Relaxed surfaces of ScHf3N4 (Pm-3m)

Miller indices refer to the conventional cell with roughly a = 4.5 Å. A slab's termination, or an adsorbate's site, needn't be the most stable one. Unless it was free, the lattice is the bulk crystal's, which may come from another functional.

A (310) slab (24 Hf, 32 N and 8 Sc atoms), relaxed in r2SCAN with the first 20 atoms held:
64
Lattice="4.5135 0 0 0 14.2729 0 0 0 26.4183" pbc="T T F"
N 0 2.141 11.782
Hf 2.257 2.141 11.782
N 0 9.277 11.782
Hf 2.257 9.277 11.782
Hf 0 0 12.496
N 2.257 0 12.496
Sc 0 7.136 12.496
N 2.257 7.136 12.496
N 0 4.996 13.209
Hf 2.257 4.996 13.209
N 0 12.132 13.209
Hf 2.257 12.132 13.209
Sc 0 2.855 13.923
N 2.257 2.855 13.923
Hf 0 9.991 13.923
N 2.257 9.991 13.923
N 0 0.714 14.636
Hf 2.257 0.714 14.636
N 0 7.85 14.636
Hf 2.257 7.85 14.636
N 0 0.523 7.503
Hf 2.257 0.568 7.641
N 2.257 12.826 8.191
Sc 0 5.6 8.258
N 2.257 5.58 8.296
Hf 0 12.847 8.379
N 0 10.69 8.898
Hf 2.257 3.624 8.996
N 0 3.656 8.959
Hf 2.257 10.748 9.073
Sc 0 1.507 9.542
N 2.257 1.414 9.613
N 2.257 8.626 9.604
Hf 0 8.675 9.716
Hf 2.257 6.534 10.213
N 0 6.44 10.296
N 0 13.57 10.373
Hf 2.257 13.586 10.369
Hf 0 4.299 11.081
N 2.257 4.3 11.054
Sc 0 11.424 11.118
N 2.257 11.42 11.091
Hf 0 5.711 15.311
N 2.257 5.703 15.334
Sc 0 12.822 15.311
N 2.257 12.838 15.343
Hf 2.257 3.548 16.028
N 0 3.565 16.065
N 0 10.682 16.115
Hf 2.257 10.586 16.194
N 2.257 1.458 16.79
Sc 0 8.465 16.767
N 2.257 8.498 16.771
Hf 0 1.358 16.876
Hf 2.257 6.38 17.352
Hf 2.257 13.509 17.39
N 0 6.412 17.486
N 0 13.494 17.46
Sc 0 4.315 18.128
Hf 0 11.557 18.071
N 2.257 4.281 18.184
N 2.257 11.533 18.202
Hf 2.257 2.292 18.765
N 0 2.302 18.871

A (110) slab (12 Hf, 16 N and 4 Sc atoms), relaxed in r2SCAN:
32
Lattice="4.5135 0 0 0 6.383 0 0 0 27.766" pbc="T T F"
N 0 4.798 7.588
Hf 2.257 4.782 7.728
Sc 0 3.207 9.088
N 2.257 3.272 9.094
N 2.257 6.325 9.073
Hf 0 6.291 9.151
Hf 2.257 1.589 10.565
N 0 1.615 10.69
N 0 4.785 10.695
Hf 2.257 4.797 10.781
Sc 0 0.021 12.27
N 2.257 0.025 12.295
Hf 0 3.189 12.272
N 2.257 3.165 12.277
N 0 1.603 13.872
Hf 2.257 1.6 13.864
N 0 4.795 13.894
Hf 2.257 4.791 13.902
Sc 0 3.213 15.496
N 2.257 3.216 15.471
Hf 0 6.38 15.494
N 2.257 6.356 15.489
Hf 2.257 1.605 16.985
N 0 1.594 17.071
N 0 4.806 17.076
Hf 2.257 4.781 17.201
Hf 0 3.1 18.615
Sc 0 0.016 18.678
N 2.257 0.08 18.672
N 2.257 3.133 18.693
Hf 2.257 1.59 20.038
N 0 1.607 20.178
